Relaxed surfaces of LiLu2BO5 (Pbam)

Miller indices refer to the conventional cell with roughly a = 9.6 Å, b = 13.1 Å, c = 3.4 Å. A slab's termination, or an adsorbate's site, needn't be the most stable one. Unless it was free, the lattice is the bulk crystal's, which may come from another functional.

A (201) slab (16 B, 16 Li, 32 Lu and 80 O atoms), relaxed in r2SCAN with the first 70 atoms held:
144
Lattice="11.8572 0 0 0 12.9427 0 0 0 26.2486" pbc="T T F"
O 11.289 0.982 11.134
O 5.36 5.489 11.134
O 2.405 9.591 11.14
O 8.333 9.823 11.14
O 2.428 2.063 11.156
O 8.357 4.408 11.156
O 2.518 7.199 11.216
O 11.342 8.242 11.169
O 5.413 11.172 11.169
O 8.446 12.215 11.216
B 3.019 8.391 11.556
B 8.948 11.023 11.556
Li 6.268 0 11.748
Lu 9.126 1.263 11.676
Lu 3.197 5.209 11.676
Li 0.339 6.471 11.748
Lu 6.184 9.266 11.691
Lu 0.256 10.148 11.691
Lu 0.423 2.795 11.805
Lu 6.352 3.677 11.805
Lu 9.339 7.734 11.82
Lu 3.41 11.68 11.82
B 3.588 1.92 11.941
B 9.517 4.551 11.941
O 4.09 0.728 12.28
O 7.123 1.771 12.327
O 1.194 4.7 12.327
O 10.018 5.744 12.28
O 4.179 8.534 12.341
O 10.108 10.88 12.341
O 4.203 3.119 12.357
O 10.131 3.352 12.357
O 7.176 7.454 12.363
O 1.247 11.96 12.363
Li 11.265 0 13.124
Li 5.337 6.471 13.124
O 9.426 0.982 13.886
O 0.565 2.063 13.908
O 6.494 4.408 13.908
O 3.497 5.489 13.886
O 9.479 8.242 13.922
O 0.542 9.591 13.892
O 6.47 9.823 13.892
O 3.55 11.172 13.922
O 0.655 7.199 13.968
O 6.583 12.215 13.968
B 1.156 8.391 14.308
B 7.085 11.023 14.308
Lu 7.263 1.263 14.428
Lu 1.334 5.209 14.428
Lu 4.321 9.266 14.444
Lu 10.25 10.148 14.444
Li 4.405 0 14.5
Li 10.334 6.471 14.5
Lu 10.418 2.795 14.557
Lu 4.489 3.677 14.557
Lu 7.476 7.734 14.573
Lu 1.547 11.68 14.573
B 1.725 1.92 14.693
B 7.654 4.551 14.693
O 2.227 0.728 15.032
O 8.155 5.744 15.032
O 5.26 1.771 15.079
O 2.34 3.119 15.109
O 8.268 3.352 15.109
O 11.189 4.7 15.079
O 5.313 7.454 15.115
O 2.316 8.534 15.093
O 8.245 10.88 15.093
O 11.241 11.96 15.115
O 10.31 3.737 8.324
Li 2.818 0.347 8.431
O 7.122 5.333 8.435
O 7.251 11.262 8.397
O 1.2 1.193 8.468
O 1.317 8.23 8.478
O 4.354 9.615 8.523
O 10.38 9.909 8.547
O 4.171 1.902 8.613
O 4.46 7.232 8.646
O 10.498 12.321 8.57
B 5.02 8.441 8.848
B 10.995 11.116 8.869
Lu 10.984 1.439 8.961
Li 2.493 6.807 9.042
Lu 8.277 9.584 8.955
Lu 2.247 9.974 8.974
Lu 2.331 2.842 9.132
Lu 8.286 3.742 9.073
B 11.294 4.378 9.053
Lu 5.146 5.237 9.069
Lu 11.205 7.792 9.095
Lu 5.342 11.578 9.129
B 5.4 1.843 9.249
O 11.498 5.69 9.175
Li 8.007 12.902 9.167
O 5.994 0.658 9.521
O 3.043 4.811 9.492
Li 7.464 6.799 9.522
O 6.265 8.573 9.506
O 8.875 1.71 9.562
O 6.018 3.062 9.632
O 9.064 7.641 9.586
O 0.33 10.993 9.646
O 3.142 11.918 9.573
O 0.249 3.445 9.751
Li 0.967 12.799 10.463
Li 3.777 6.327 15.786
O 4.496 9.916 16.498
O 4.415 4.522 16.603
O 10.584 9.534 16.617
Li 9.138 0.328 16.726
O 7.537 1.17 16.662
O 10.337 2.101 16.743
O 1.602 5.447 16.675
O 10.608 7.129 16.728
O 7.726 8.181 16.686
O 1.702 11.283 16.757
B 11.201 8.314 16.999
Lu 11.259 5.107 17.12
Li 8.595 6.431 17.081
Lu 2.413 9.313 17.117
O 5.104 12.162 17.073
Li 2.251 0.336 17.207
Lu 5.397 1.32 17.154
Lu 8.315 10.214 17.175
B 5.308 10.849 17.195
Lu 11.456 11.708 17.179
Lu 8.325 3.113 17.293
Lu 2.498 3.503 17.275
Lu 5.618 7.91 17.288
B 11.582 1.97 17.401
B 5.607 4.645 17.379
O 0.285 0.761 17.603
O 0.573 8.374 17.635
O 0.391 3.144 17.726
O 6.221 3.437 17.702
O 6.104 5.85 17.679
O 3.428 1.759 17.77
Li 1.926 6.818 17.817
O 3.544 7.665 17.78
O 9.48 11.805 17.814
O 9.351 4.791 17.852
O 6.291 10.208 17.925

A (201) slab (16 B, 16 Li, 32 Lu and 80 O atoms), relaxed in r2SCAN with the first 60 atoms held:
144
Lattice="11.8572 0 0 0 12.9427 0 0 0 25.487" pbc="T T F"
O 1.295 0.982 11.134
O 7.223 5.489 11.134
O 4.268 9.591 11.14
O 10.196 9.823 11.14
O 4.291 2.063 11.156
O 10.22 4.408 11.156
O 4.381 7.199 11.216
O 1.348 8.242 11.169
O 7.276 11.172 11.169
O 10.309 12.215 11.216
B 4.882 8.391 11.556
B 10.811 11.023 11.556
Li 8.131 0 11.748
Lu 10.989 1.263 11.676
Lu 5.06 5.209 11.676
Li 2.203 6.471 11.748
Lu 8.047 9.266 11.691
Lu 2.119 10.148 11.691
Lu 2.286 2.795 11.805
Lu 8.215 3.677 11.805
Lu 11.202 7.734 11.82
Lu 5.274 11.68 11.82
B 5.451 1.92 11.941
B 11.38 4.551 11.941
O 5.953 0.728 12.28
O 8.986 1.771 12.327
O 3.057 4.7 12.327
O 0.024 5.744 12.28
O 6.042 8.534 12.341
O 0.114 10.88 12.341
O 6.066 3.119 12.357
O 0.137 3.352 12.357
O 9.039 7.454 12.363
O 3.11 11.96 12.363
Li 1.271 0 13.124
Li 7.2 6.471 13.124
O 11.289 0.982 13.886
O 2.428 2.063 13.908
O 8.357 4.408 13.908
O 5.36 5.489 13.886
O 11.342 8.242 13.922
O 2.405 9.591 13.892
O 8.333 9.823 13.892
O 5.413 11.172 13.922
O 2.518 7.199 13.968
O 8.446 12.215 13.968
B 3.019 8.391 14.308
B 8.948 11.023 14.308
Lu 9.126 1.263 14.428
Lu 3.197 5.209 14.428
Lu 6.184 9.266 14.444
Lu 0.256 10.148 14.444
Li 6.268 0 14.5
Li 0.339 6.471 14.5
Lu 0.423 2.795 14.557
Lu 6.352 3.677 14.557
Lu 9.339 7.734 14.573
Lu 3.41 11.68 14.573
B 3.588 1.92 14.693
B 9.517 4.551 14.693
Li 4.723 0.374 8.427
O 3.08 1.174 8.437
O 9.009 5.297 8.437
Li 10.651 6.098 8.427
O 3.214 8.263 8.409
O 9.142 11.151 8.409
O 5.974 1.973 8.581
O 0.045 4.498 8.581
O 6.305 7.198 8.617
O 6.259 9.589 8.553
O 0.33 9.826 8.553
O 0.376 12.216 8.617
B 6.873 8.39 8.879
B 0.944 11.024 8.879
Lu 1.06 1.251 9.021
Lu 6.989 5.22 9.021
Lu 10.08 9.432 8.984
Lu 4.152 9.982 8.984
Lu 4.129 2.869 9.137
Lu 10.057 3.602 9.137
Li 4.263 6.76 9.081
Lu 1.309 7.839 9.137
Lu 7.238 11.575 9.137
Li 10.192 12.654 9.081
B 7.199 1.862 9.212
B 1.27 4.61 9.212
O 7.792 0.676 9.431
O 1.864 5.795 9.431
O 10.845 1.674 9.47
O 4.916 4.797 9.47
O 10.957 7.495 9.535
O 5.029 11.919 9.535
O 7.839 3.064 9.633
O 1.91 3.407 9.633
O 8.091 8.466 9.6
O 2.163 10.948 9.6
Li 8.828 6.606 10.62
Li 2.899 12.808 10.62
O 4.109 0.73 14.979
O 10.038 5.741 14.979
O 7.089 1.729 15.068
O 4.199 3.107 15.086
O 10.128 3.364 15.086
O 1.161 4.742 15.068
O 7.268 7.526 15.083
O 4.147 8.569 15.1
O 10.075 10.845 15.1
O 1.339 11.888 15.083
O 0.388 9.514 16.497
O 6.316 9.9 16.497
O 9.431 1.133 16.6
O 3.502 5.339 16.6
Li 11.072 0.27 16.709
O 0.339 2.016 16.683
O 6.268 4.455 16.683
Li 5.143 6.201 16.709
O 9.619 8.131 16.681
O 3.69 11.283 16.681
O 1.102 7.288 17.048
O 7.03 12.126 17.048
Lu 7.271 1.28 17.149
Lu 1.343 5.191 17.149
Li 4.133 0.242 17.191
Li 10.062 6.23 17.191
Lu 7.473 7.903 17.238
B 1.23 8.609 17.186
Lu 4.236 9.215 17.187
Lu 10.164 10.199 17.187
B 7.159 10.805 17.186
Lu 1.544 11.511 17.238
Lu 10.251 3.054 17.286
Lu 4.322 3.417 17.286
B 1.582 1.884 17.361
B 7.511 4.587 17.361
O 2.139 0.676 17.57
O 8.068 5.796 17.57
O 5.3 1.68 17.743
O 2.212 3.085 17.685
O 8.14 3.386 17.685
O 11.228 4.791 17.743
O 5.461 7.656 17.805
O 11.389 11.758 17.805
O 2.197 9.277 17.918
O 8.125 10.137 17.918

A (101) slab (16 B, 16 Li, 32 Lu and 80 O atoms), relaxed in r2SCAN with the first 50 atoms held:
144
Lattice="10.3662 0 0 0 12.9427 0 0 0 27.7445" pbc="T T F"
Lu 2.615 2.795 11.936
Li 2.519 6.471 11.903
Li 7.702 6.471 11.903
Lu 2.423 10.148 11.871
O 3.497 4.7 12.234
O 8.999 9.823 12.342
O 3.558 11.96 12.254
O 9.026 4.408 12.351
O 9.129 12.215 12.386
Lu 9.906 1.263 12.649
B 9.702 11.023 12.58
Lu 10.15 7.734 12.731
B 10.353 4.551 12.8
O 0.69 3.352 13.038
O 0.56 5.744 12.994
O 0.663 10.88 13.029
O 6.131 5.489 13.126
O 6.192 11.172 13.146
Lu 7.074 9.266 13.445
Li 1.987 0 13.477
Li 7.17 0 13.477
Lu 7.266 3.677 13.51
O 8.148 1.771 13.808
O 8.208 7.454 13.828
O 3.31 2.063 13.925
O 3.283 9.591 13.916
O 3.413 7.199 13.96
Lu 4.19 5.209 14.223
B 3.986 8.391 14.154
Lu 4.434 11.68 14.305
B 4.637 1.92 14.374
O 5.211 0.728 14.568
O 5.34 3.119 14.612
O 5.313 8.534 14.603
O 0.416 0.982 14.7
O 0.476 8.242 14.72
Lu 1.358 10.148 15.019
Lu 1.55 2.795 15.084
Li 1.454 6.471 15.051
Li 6.637 6.471 15.051
O 2.432 4.7 15.382
O 2.492 11.96 15.402
O 7.961 4.408 15.499
O 7.934 9.823 15.49
O 8.063 12.215 15.534
B 8.637 11.023 15.728
Lu 8.84 1.263 15.797
B 9.287 4.551 15.948
Lu 9.084 7.734 15.879
O 9.861 5.744 16.142
O 5.383 2.709 7.387
O 6.045 6.933 7.391
O 6.736 0.721 7.747
O 5.722 9.357 7.723
B 6.572 2.069 7.781
B 6.483 8.147 7.813
Lu 6.146 4.873 7.979
Lu 6.404 11.605 8.072
O 7.497 2.993 8.276
O 2.437 1.05 8.431
O 2.544 7.992 8.451
O 7.696 8.267 8.463
Lu 3.702 2.647 8.738
Lu 3.809 9.531 8.787
O 4.398 4.733 9.045
O 4.62 11.637 9.018
Li 2.968 12.383 9.026
Li 3.36 6.356 9.078
Li 8.231 6.661 9.349
O 10.152 4.434 9.359
O 10.256 9.735 9.387
B 0.632 10.892 9.469
O 0.054 12.112 9.452
Lu 0.856 7.702 9.645
Lu 0.742 1.189 9.66
B 1.087 4.539 9.732
O 2.03 10.746 9.681
O 7.085 5.321 9.841
O 1.819 3.328 9.909
O 1.705 5.73 9.943
O 7.27 11.253 9.896
Lu 8.417 3.566 10.17
Lu 8.274 9.345 10.194
Li 8.516 12.705 10.461
O 9.219 1.652 10.611
O 4.438 2.202 10.715
O 4.615 7.144 10.719
O 9.229 7.422 10.741
O 4.427 9.499 10.895
B 5.189 8.313 11.049
Lu 5.241 5.087 11.092
B 5.733 1.958 11.214
Lu 5.406 11.72 11.186
O 6.207 0.729 11.431
O 6.477 3.11 11.484
O 1.561 8.218 11.542
O 6.501 8.468 11.462
O 1.441 0.999 11.641
O 9.971 3.349 16.211
O 5.088 5.467 16.172
O 9.952 10.814 16.16
O 5.123 11.21 16.303
Li 1.19 0.024 16.398
Li 5.858 0.189 16.48
Lu 6.004 9.324 16.548
Lu 6.169 3.748 16.624
O 7.003 1.755 16.919
O 7.159 7.492 16.884
O 2.146 1.978 17.095
O 2.213 9.601 17.059
O 2.586 7.272 17.205
B 3.011 8.507 17.392
B 3.486 1.862 17.466
Lu 3.176 5.269 17.518
O 4.12 0.703 17.643
Lu 3.348 11.614 17.64
O 4.195 3.073 17.699
O 9.579 1.079 17.898
O 4.28 8.85 17.931
O 9.72 8.138 18.012
Li 0.101 6.122 18.135
Lu 0.247 10.106 18.091
Lu 0.387 2.927 18.223
O 1.337 11.913 18.221
O 1.325 4.707 18.378
O 7.027 9.959 18.534
O 6.839 4.002 18.76
Lu 7.608 1.48 18.902
Lu 7.805 7.57 18.86
B 7.726 11.167 18.893
Li 10.196 12.637 18.857
O 7.037 12.314 19.021
O 8.591 5.615 19.116
O 9.063 11.077 19.14
B 8.168 4.344 19.153
O 8.958 3.261 19.448
O 4.124 5.269 19.519
O 4.171 11.351 19.61
Lu 5 3.41 19.664
Lu 5.242 9.629 19.671
Li 5.25 12.899 19.693
O 5.913 1.658 20.213
Li 5.021 6.558 20.266
O 6.219 7.867 20.285

A (010) slab (8 B, 8 Li, 16 Lu and 40 O atoms), relaxed in r2SCAN with the first 28 atoms held:
72
Lattice="6.6469 0 0 0 9.819 0 0 0 28.1827" pbc="T T F"
O 1.662 3.512 12.028
O 4.985 3.512 12.028
B 1.662 2.111 12.171
B 4.985 2.111 12.171
O 0 8.787 12.32
O 3.323 8.787 12.32
Lu 1.662 7.493 12.829
Lu 4.985 7.493 12.829
O 0 6.006 13.109
O 3.323 6.006 13.109
O 1.662 1.506 13.364
O 4.985 1.506 13.364
Li 0 0 14.091
Li 3.323 0 14.091
Li 1.662 4.909 14.091
Li 4.985 4.909 14.091
O 1.662 8.313 14.819
O 4.985 8.313 14.819
O 0 3.813 15.074
O 3.323 3.813 15.074
Lu 1.662 2.326 15.354
Lu 4.985 2.326 15.354
O 0 1.032 15.862
O 3.323 1.032 15.862
B 1.662 7.708 16.011
B 4.985 7.708 16.011
O 1.662 6.307 16.154
O 4.985 6.307 16.154
Li 1.637 9.643 7.98
Li 6.271 5.51 8.152
O 4.72 6.44 8.418
O 1.096 6.515 8.389
O 0.102 1.06 8.586
O 3.151 1.057 8.562
Lu 4.939 2.366 8.953
Lu 1.629 2.55 9.113
O 6.525 3.82 9.315
O 3.366 3.679 9.475
B 1.49 7.029 9.505
B 4.882 7.008 9.563
O 1.668 8.458 9.673
O 4.956 8.404 9.836
Lu 6.613 9.636 10.407
Lu 3.315 9.65 10.417
O 1.678 6.295 10.734
O 5.012 6.251 10.803
O 4.981 1.369 10.946
O 1.633 1.364 10.979
Lu 3.339 4.859 11.244
Lu 6.638 4.835 11.289
Lu 0.016 4.96 16.939
Lu 3.315 4.984 16.894
O 1.657 8.45 17.237
O 4.957 8.455 17.203
O 5.001 3.524 17.448
O 1.688 3.568 17.38
Lu 3.29 0.183 17.776
Lu 6.639 0.169 17.766
O 1.633 1.415 18.347
O 4.991 1.361 18.51
B 1.558 2.811 18.62
B 4.813 2.79 18.678
O 0.043 6.14 18.708
O 3.201 5.999 18.867
Lu 4.952 7.269 19.07
Lu 1.616 7.453 19.23
O 3.425 8.759 19.597
O 6.475 8.762 19.621
O 4.42 3.304 19.794
O 1.397 3.379 19.765
Li 2.947 4.309 20.031
Li 4.961 0.176 20.202

A (001) slab (16 B, 16 Li, 32 Lu and 80 O atoms), relaxed in r2SCAN with the first 58 atoms held:
144
Lattice="9.819 0 0 0 12.9427 0 0 0 28.5338" pbc="T T F"
Li 4.909 0 12.605
O 8.313 0.728 12.605
Lu 2.326 1.263 12.605
B 7.708 1.92 12.605
O 6.307 2.063 12.605
O 8.45 3.119 12.605
O 3.54 3.352 12.605
O 1.398 4.408 12.605
B 2.798 4.551 12.605
Lu 7.235 5.209 12.605
O 3.404 5.744 12.605
Li 0 6.471 12.605
O 6.415 7.199 12.605
Lu 2.584 7.734 12.605
B 7.021 8.391 12.605
O 8.421 8.534 12.605
O 6.279 9.591 12.605
O 1.369 9.823 12.605
O 3.512 10.88 12.605
B 2.111 11.023 12.605
Lu 7.493 11.68 12.605
O 1.506 12.215 12.605
Li 0 0 14.267
O 3.813 0.982 14.267
O 1.032 1.771 14.267
Lu 5.011 2.795 14.267
Lu 0.101 3.677 14.267
O 5.942 4.7 14.267
O 8.723 5.489 14.267
Li 4.909 6.471 14.267
O 1.096 7.454 14.267
O 3.877 8.242 14.267
Lu 9.718 9.266 14.267
Lu 4.808 10.148 14.267
O 8.787 11.172 14.267
O 6.006 11.96 14.267
Li 4.909 0 15.929
O 8.313 0.728 15.929
Lu 2.326 1.263 15.929
B 7.708 1.92 15.929
O 6.307 2.063 15.929
O 8.45 3.119 15.929
O 3.54 3.352 15.929
O 1.398 4.408 15.929
B 2.798 4.551 15.929
Lu 7.235 5.209 15.929
O 3.404 5.744 15.929
Li 0 6.471 15.929
O 6.415 7.199 15.929
Lu 2.584 7.734 15.929
B 7.021 8.391 15.929
O 8.421 8.534 15.929
O 6.279 9.591 15.929
O 1.369 9.823 15.929
O 3.512 10.88 15.929
B 2.111 11.023 15.929
Lu 7.493 11.68 15.929
O 1.506 12.215 15.929
Li 0 6.471 7.273
O 1.046 1.61 7.474
O 8.773 11.333 7.474
Li 0 0 7.636
O 8.721 5.031 7.605
O 1.098 7.912 7.605
Lu 9.462 3.063 7.797
Lu 0.357 9.88 7.797
O 8.254 0.851 8.678
O 1.565 12.091 8.678
O 1.166 3.869 9.12
B 2.54 4.246 9.13
O 2.891 5.533 9.135
O 6.928 7.41 9.135
B 7.279 8.697 9.13
O 8.653 9.074 9.12
Lu 2.168 1.299 9.227
O 3.419 3.189 9.238
O 6.4 9.754 9.238
Lu 7.651 11.644 9.227
B 7.494 1.798 9.296
B 2.325 11.144 9.296
Lu 7.523 5.419 9.357
Lu 2.296 7.524 9.357
O 6.184 1.631 9.562
O 8.165 3.037 9.558
O 1.654 9.905 9.558
O 3.635 11.311 9.562
Li 4.909 0 10.033
Lu 4.955 2.882 10.781
O 5.975 4.802 10.8
O 3.844 8.141 10.8
Lu 4.864 10.061 10.781
O 0.934 1.631 10.915
O 8.885 11.311 10.915
O 3.74 1.033 10.983
Lu 0.067 3.636 10.98
Lu 9.752 9.307 10.98
O 6.079 11.91 10.983
O 8.761 5.472 11.058
Li 4.909 6.471 11.125
O 1.058 7.471 11.058
Li 0 0 11.399
Li 4.909 6.471 17.135
Li 0 0 17.409
O 3.851 0.999 17.475
O 5.968 11.943 17.475
Lu 4.976 2.836 17.554
O 5.843 4.84 17.619
O 8.65 5.439 17.551
O 1.169 7.504 17.551
O 3.976 8.103 17.619
Lu 4.843 10.107 17.554
O 1.065 1.669 17.734
O 8.754 11.274 17.734
Lu 0.046 3.589 17.753
Lu 9.773 9.354 17.753
Li 0 6.471 18.5
O 3.256 3.434 18.975
O 1.274 4.84 18.972
O 8.545 8.103 18.972
O 6.563 9.509 18.975
Lu 2.614 1.053 19.177
B 2.585 4.673 19.238
B 7.234 8.27 19.238
Lu 7.205 11.89 19.177
O 8.328 3.282 19.295
Lu 7.077 5.172 19.307
Lu 2.742 7.771 19.307
O 1.491 9.66 19.295
O 7.8 0.938 19.399
B 7.449 2.226 19.403
O 6.076 2.602 19.414
O 3.743 10.341 19.414
B 2.37 10.717 19.403
O 2.019 12.004 19.399
O 3.344 5.62 19.856
O 6.475 7.323 19.856
Lu 4.553 3.408 20.737
Lu 5.266 9.535 20.737
O 3.811 1.441 20.929
Li 4.909 6.471 20.898
O 6.008 11.502 20.929
O 5.955 4.862 21.06
O 3.864 8.081 21.06
Li 4.909 0 21.261
